Relaxed point defects in B3SiK (R-3m)

Each is one defect in a periodic cell, named by the atoms that it adds and removes. Nearby atoms may have rearranged, and its site needn't be the most stable one. Unless it was free, the lattice is the bulk crystal's, which may come from another functional.

One interstitial H atom (B36HK12Si12, charge +1), loosely relaxed in r2SCAN+rVV10:
61
Lattice="-2.5755 -7.4348 5.5753 -7.7265 1.487 5.5753 -7.7265 -1.487 -5.5753" pbc="T T T"
K -7.722 -1.473 -2.084
Si -10.301 -2.956 -1.526
Si -5.128 -2.955 -1.525
B -7.719 -5.479 -0.717
B -11.978 -3.928 -0.696
B -8.609 -3.943 -0.735
B -6.82 -3.943 -0.734
B -10.31 -1.01 -0.743
B -5.115 -1.009 -0.74
B -9.42 -0.488 0.646
B -6.011 -0.487 0.649
B -10.292 -7.867 0.704
B -11.972 -4.953 0.715
B -8.61 -4.951 0.686
B -6.826 -4.954 0.685
B -12.852 -3.419 0.723
B -7.717 -3.432 0.656
B -14.55 -0.479 0.725
B -11.181 -0.5 0.679
B -4.251 -0.499 0.681
B -0.887 -0.48 0.724
Si -7.715 -1.462 1.151
Si -10.29 -5.918 1.507
Si -12.859 -1.472 1.506
Si -2.576 -1.472 1.511
K -12.867 -7.414 2.01
K -7.696 -7.398 2.007
K -10.256 -2.932 2.033
K -5.164 -2.935 2.033
K -15.437 -2.953 2.07
H -7.728 -1.44 2.773
K -12.87 -4.459 3.55
K -7.718 -4.426 3.533
K -10.264 -0.009 3.526
K -5.184 -0.01 3.525
K -2.585 -4.462 3.553
Si -15.444 -5.942 4.058
Si -10.28 -5.928 4.055
Si -5.142 -5.936 4.061
Si -7.717 -1.477 4.4
B -13.764 -6.91 4.843
B -11.988 -6.896 4.83
B -8.586 -6.893 4.83
B -6.815 -6.904 4.847
B -17.127 -6.91 4.877
B -3.456 -6.909 4.877
B -10.288 -3.988 4.883
B -5.14 -3.99 4.888
B -9.418 -2.456 4.909
B -6.011 -2.456 4.905
B -11.179 -2.442 4.879
B -7.716 0.49 4.915
B -12.867 -6.388 6.246
B -7.717 -6.389 6.25
B -11.189 -3.474 6.287
B -9.419 -3.483 6.304
B -6.022 -3.481 6.301
B -10.312 -1.933 6.299
Si -7.726 -4.451 7.081
Si -12.868 -4.443 7.068
K -10.291 -5.955 7.602

One interstitial H atom (B36HK12Si12, charge -1), relaxed in r2SCAN+rVV10:
61
Lattice="-2.5755 -7.4348 5.5753 -7.7265 1.487 5.5753 -7.7265 -1.487 -5.5753" pbc="T T T"
K -7.751 -1.496 -1.985
Si -10.317 -2.989 -1.508
Si -5.173 -2.988 -1.508
B -7.742 -5.498 -0.68
B -11.973 -3.973 -0.694
B -8.627 -3.964 -0.689
B -6.856 -3.963 -0.689
B -10.34 -1.033 -0.731
B -5.144 -1.026 -0.733
B -9.42 -0.536 0.649
B -10.315 -7.869 0.726
B -11.98 -4.991 0.721
B -8.624 -4.969 0.727
B -6.864 -4.976 0.726
B -12.881 -3.464 0.709
B -7.744 -3.416 0.69
B -14.595 -0.497 0.721
B -11.209 -0.525 0.688
B -6.067 -0.531 0.651
B -4.281 -0.52 0.691
B -0.89 -0.497 0.721
Si -7.746 -1.491 1.448
Si -10.311 -5.941 1.519
Si -12.898 -1.503 1.495
Si -2.585 -1.503 1.492
K -12.891 -7.445 2.016
K -7.731 -7.441 2.022
K -5.19 -2.954 2.036
K -10.284 -2.948 2.04
K -15.458 -3.008 2.238
K -12.909 -4.479 3.544
K -2.595 -4.476 3.538
K -10.28 -0.037 3.523
K -5.222 -0.036 3.523
K -7.747 -4.424 3.552
Si -15.476 -5.955 4.08
Si -10.322 -5.96 4.068
Si -5.156 -5.955 4.074
Si -7.746 -1.49 4.341
B -13.796 -6.932 4.848
B -12.028 -6.929 4.84
B -8.611 -6.922 4.844
B -17.154 -6.893 4.891
B -6.841 -6.926 4.851
B -3.476 -6.891 4.89
B -10.353 -4.032 4.885
B -5.13 -4.025 4.882
B -11.239 -2.491 4.881
B -9.487 -2.503 4.865
B -6.003 -2.5 4.86
B -7.742 0.517 4.865
H -7.719 -1.446 5.807
B -12.906 -6.432 6.264
B -7.739 -6.426 6.264
B -11.238 -3.515 6.293
B -9.462 -3.503 6.289
B -6.031 -3.5 6.284
B -10.338 -1.984 6.288
Si -12.9 -4.477 7.082
Si -7.748 -4.466 7.067
K -10.312 -5.995 7.61

One interstitial H atom (B36HK12Si12, atomic moments summing to 0.5 μB), loosely relaxed in r2SCAN+rVV10:
61
Lattice="-2.5755 -7.4348 5.5753 -7.7265 1.487 5.5753 -7.7265 -1.487 -5.5753" pbc="T T T"
K -7.723 -1.463 -2.049
Si -10.31 -2.96 -1.533
Si -5.115 -2.956 -1.519
B -8.608 -3.955 -0.768
B -6.825 -3.955 -0.77
B -10.326 -1.001 -0.769
B -5.105 -0.987 -0.774
B -7.723 -5.489 -0.743
B -11.983 -3.926 -0.683
B -7.718 -3.419 0.604
B -9.412 -0.496 0.601
B -6.024 -0.487 0.598
B -10.285 -7.861 0.728
B -11.957 -4.956 0.732
B -6.834 -4.953 0.663
B -8.602 -4.947 0.666
B -11.179 -0.5 0.666
B -4.259 -0.491 0.665
B -12.836 -3.426 0.752
B -14.55 -0.472 0.753
B -0.88 -0.473 0.755
Si -7.717 -1.469 1.108
Si -10.278 -5.911 1.497
Si -12.847 -1.468 1.518
Si -2.592 -1.471 1.504
K -12.863 -7.415 2.001
K -7.697 -7.396 1.991
K -15.434 -2.963 2.037
K -10.212 -2.911 2.047
K -5.2 -2.923 2.043
H -7.716 -1.471 2.778
K -7.713 -4.38 3.514
K -10.231 -0.019 3.515
K -5.22 -0.025 3.511
K -12.871 -4.451 3.561
K -2.585 -4.467 3.568
Si -10.285 -5.915 4.039
Si -15.46 -5.948 4.061
Si -5.128 -5.926 4.076
Si -7.717 -1.47 4.448
B -13.78 -6.905 4.827
B -12.007 -6.889 4.805
B -8.574 -6.875 4.802
B -6.807 -6.887 4.829
B -17.132 -6.915 4.894
B -3.447 -6.909 4.897
B -10.289 -3.985 4.894
B -5.134 -3.977 4.899
B -11.173 -2.45 4.895
B -9.407 -2.454 4.961
B -6.023 -2.444 4.957
B -7.714 0.478 4.956
B -12.877 -6.398 6.235
B -7.718 -6.39 6.239
B -11.2 -3.489 6.305
B -9.433 -3.501 6.332
B -6.003 -3.486 6.329
B -10.326 -1.954 6.332
Si -7.723 -4.463 7.097
Si -12.879 -4.449 7.058
K -10.295 -6.002 7.616
